Relaxed surfaces of MoGeO4 (C2/m)

Miller indices refer to the conventional cell with roughly a = 9.2 Å, b = 5.7 Å, c = 4.6 Å, beta = 91.9°. A slab's termination, or an adsorbate's site, needn't be the most stable one. Unless it was free, the lattice is the bulk crystal's, which may come from another functional.

A (20-1) slab (16 Ge, 16 Mo and 64 O atoms, net moment 3.9 μB), relaxed in r2SCAN:
96
Lattice="7.0568 0 0 2.5055 10.381 0 0 0 27.6642" pbc="T T F"
O 4.039 7.008 7.041
O 6.42 1.849 7.164
O 5.063 4.437 7.359
O 2.826 9.573 7.38
Mo 6.78 0.599 8.395
O 7.408 10.135 8.431
O 1.66 1.387 8.491
O 3.806 2.305 8.485
Mo 5.695 3.192 8.527
O 7.584 4.003 8.503
O 2.65 4.991 8.543
Mo 4.425 5.987 8.53
O 6.409 6.602 8.532
O 8.603 7.471 8.517
O 5.288 9.144 8.546
Mo 3.489 8.163 8.595
Ge 2.19 3.177 8.773
Ge 6.966 8.354 8.779
Ge 3.263 0.554 8.939
Ge 8.037 5.752 8.979
O 6.212 1.845 9.948
O 5.127 4.566 9.943
O 2.862 9.673 9.911
O 3.904 7.052 10.163
O 2.188 3.206 10.52
O 6.985 8.38 10.53
O 3.291 0.57 10.701
O 8.053 5.772 10.744
Ge 5.167 4.503 11.789
Ge 2.882 9.697 11.769
O 5.709 0.063 11.913
O 0.874 1.119 11.885
O 4.568 2.726 11.904
O 6.851 3.645 11.886
O 4.545 8.836 11.947
Ge 6.22 1.866 11.961
O 3.426 5.244 11.989
O 5.671 6.317 11.964
O 2.244 7.914 11.976
Mo 2.662 2.045 12.083
Mo 1.667 4.315 12.122
Ge 3.933 7.062 12.058
Mo 7.437 7.245 12.132
Mo 6.443 9.509 12.093
O 3.324 0.595 13.403
O 8.093 5.785 13.463
O 2.1 3.181 13.627
O 6.91 8.344 13.638
O 5.185 4.49 13.713
O 2.88 9.707 13.702
O 6.247 1.885 13.878
O 3.96 7.076 13.938
Mo 6.904 0.425 15.208
Mo 5.617 3.355 15.218
Mo 3.347 8.542 15.247
Ge 3.351 0.608 15.283
Mo 4.622 5.625 15.258
O 1.613 1.354 15.376
O 3.858 2.426 15.351
O 2.716 4.944 15.437
Ge 8.12 5.804 15.379
O 8.632 7.607 15.428
O 5.244 9.214 15.392
O 7.545 10.137 15.364
O 7.49 4.026 15.454
O 6.41 6.551 15.456
Ge 2.117 3.167 15.553
Ge 6.907 8.354 15.57
O 6.289 1.899 16.596
O 3.992 7.1 16.639
O 5.095 4.464 16.821
O 2.804 9.672 16.81
O 3.378 0.618 17.175
O 2.158 3.105 17.398
O 8.128 5.823 17.395
O 6.927 8.379 17.43
Ge 6.304 1.919 18.361
Ge 4.021 7.117 18.401
Ge 5.094 4.494 18.568
Ge 2.825 9.697 18.562
Mo 6.301 9.89 18.746
O 5.738 0.199 18.821
O 0.876 1.069 18.808
Mo 2.86 1.682 18.809
O 4.634 2.679 18.796
O 6.757 3.667 18.838
Mo 1.588 4.479 18.818
O 5.624 6.284 18.848
O 4.502 8.907 18.794
O 3.478 5.366 18.857
Mo 7.56 7.075 18.944
O 2.382 7.917 18.912
O 2.225 3.236 19.981
O 6.968 8.48 19.961
O 7.908 5.812 20.17
O 3.248 0.663 20.299
